Relaxed surfaces of NbCuSi (P4/nmm)

Miller indices refer to the conventional cell with roughly a = 3.6 Å, c = 6.7 Å. A slab's termination, or an adsorbate's site, needn't be the most stable one. Unless it was free, the lattice is the bulk crystal's, which may come from another functional.

A (111) slab (10 Cu, 10 Nb and 10 Si atoms), relaxed in r2SCAN:
30
Lattice="5.0364 0 0 2.5182 7.0539 0 0 0 25.4106" pbc="T T F"
Si 5.036 0.257 7.35
Nb 2.518 0.859 7.911
Cu 3.796 5.35 7.942
Cu 6.277 5.35 7.942
Si 2.518 3.399 8.335
Nb 5.036 2.597 8.434
Si 5.036 6.248 9.784
Nb 5.036 0.021 10.067
Cu 3.75 4.354 10.315
Cu 6.323 4.354 10.315
Nb 2.518 1.707 10.643
Si 5.036 2.463 10.981
Si 2.518 5.38 12.098
Nb 5.036 6.142 12.416
Cu 1.259 3.458 12.705
Cu 3.777 3.458 12.705
Nb 5.036 0.774 12.994
Si 2.518 1.536 13.312
Si 5.036 4.453 14.43
Nb 2.518 5.209 14.768
Cu 1.286 2.562 15.096
Cu 3.75 2.562 15.096
Nb 5.036 6.895 15.344
Si 5.036 0.668 15.627
Nb 5.036 4.319 16.977
Si 2.518 3.517 17.076
Cu 1.24 1.566 17.468
Cu 3.796 1.566 17.468
Nb 2.518 6.057 17.499
Si 5.036 6.659 18.061

A (001) slab (4 Cu, 4 Nb and 4 Si atoms), relaxed in r2SCAN with the first 5 atoms held:
12
Lattice="3.5613 0 0 0 3.5613 0 0 0 26.3746" pbc="T T F"
Nb 0.89 0.89 11.591
Si 2.671 2.671 12.396
Cu 2.671 0.89 13.979
Cu 0.89 2.671 13.979
Si 0.89 0.89 15.563
Cu 2.671 0.89 7.451
Cu 0.89 2.671 7.451
Si 0.89 0.89 8.988
Nb 2.671 2.671 9.738
Nb 2.671 2.671 16.343
Nb 0.89 0.89 18.193
Si 2.671 2.671 18.952

A (110) slab (20 Cu, 20 Nb and 20 Si atoms), relaxed in r2SCAN:
60
Lattice="5.0364 0 0 0 13.1782 0 0 0 27.3709" pbc="T T F"
Cu 1.259 0 7.445
Cu 3.777 0 7.445
Si 0 1.729 8.324
Si 2.518 11.449 8.324
Si 2.518 4.961 8.591
Si 0 8.217 8.591
Nb 2.518 2.41 8.735
Nb 0 10.769 8.735
Nb 0 4.201 8.872
Nb 2.518 8.978 8.872
Cu 1.259 6.589 9.789
Cu 3.777 6.589 9.789
Cu 1.259 0 9.857
Cu 3.777 0 9.857
Si 2.518 1.564 11.136
Nb 0 2.449 11.088
Nb 2.518 10.729 11.088
Si 0 11.614 11.136
Nb 2.518 4.197 11.207
Si 0 5.077 11.228
Si 2.518 8.101 11.228
Nb 0 8.981 11.207
Cu 1.259 0 12.39
Cu 3.777 0 12.39
Cu 1.259 6.589 12.475
Cu 3.777 6.589 12.475
Si 0 1.605 13.624
Nb 2.518 2.386 13.636
Nb 0 10.792 13.636
Si 2.518 11.573 13.624
Nb 0 4.203 13.735
Si 2.518 4.984 13.747
Si 0 8.195 13.747
Nb 2.518 8.975 13.735
Cu 1.259 0 14.896
Cu 3.777 0 14.896
Cu 1.259 6.589 14.98
Cu 3.777 6.589 14.98
Si 2.518 1.512 16.143
Si 0 11.666 16.143
Nb 0 2.392 16.164
Si 0 5.025 16.235
Si 2.518 8.153 16.235
Nb 2.518 10.786 16.164
Nb 2.518 4.14 16.283
Nb 0 9.038 16.283
Cu 1.259 6.589 17.514
Cu 3.777 6.589 17.514
Cu 1.259 0 17.582
Cu 3.777 0 17.582
Nb 2.518 2.389 18.499
Nb 0 10.79 18.499
Nb 0 4.179 18.636
Nb 2.518 8.999 18.636
Si 0 1.628 18.78
Si 2.518 11.55 18.78
Si 2.518 4.86 19.047
Si 0 8.318 19.047
Cu 1.259 6.589 19.926
Cu 3.777 6.589 19.926

A (112) slab (12 Cu, 12 Nb and 12 Si atoms), relaxed in r2SCAN:
36
Lattice="5.0364 0 0 0 8.2935 0 0 0 26.8615" pbc="T T F"
Si 0.053 7.504 7.373
Cu 4.369 5.321 7.708
Nb 2.563 7.789 8.115
Nb 5.013 1.019 9.119
Si 2.482 1.776 9.24
Cu 1.164 3.73 9.319
Cu 3.799 3.665 9.395
Si 2.526 5.614 9.364
Nb 0.035 6.342 9.952
Nb 2.521 7.8 10.94
Cu 1.28 2.181 11.397
Cu 3.752 2.173 11.404
Si 0.002 4.169 11.394
Si 0.001 0.158 11.5
Nb 2.525 4.836 11.897
Nb 5.033 6.283 12.962
Cu 1.26 0.649 13.431
Cu 3.776 0.646 13.431
Si 2.52 2.662 13.392
Si 2.516 6.926 13.47
Nb 0.004 3.306 13.9
Nb 2.511 4.752 14.965
Si 5.036 1.136 15.362
Si 5.034 5.42 15.468
Cu 1.284 7.415 15.457
Cu 3.757 7.407 15.464
Nb 2.515 1.788 15.921
Nb 5.001 3.246 16.909
Si 2.511 3.974 17.497
Cu 1.238 5.923 17.467
Cu 3.873 5.858 17.543
Si 2.554 7.812 17.621
Nb 0.023 0.275 17.742
Nb 2.473 1.799 18.746
Cu 0.667 4.267 19.154
Si 4.983 2.084 19.488
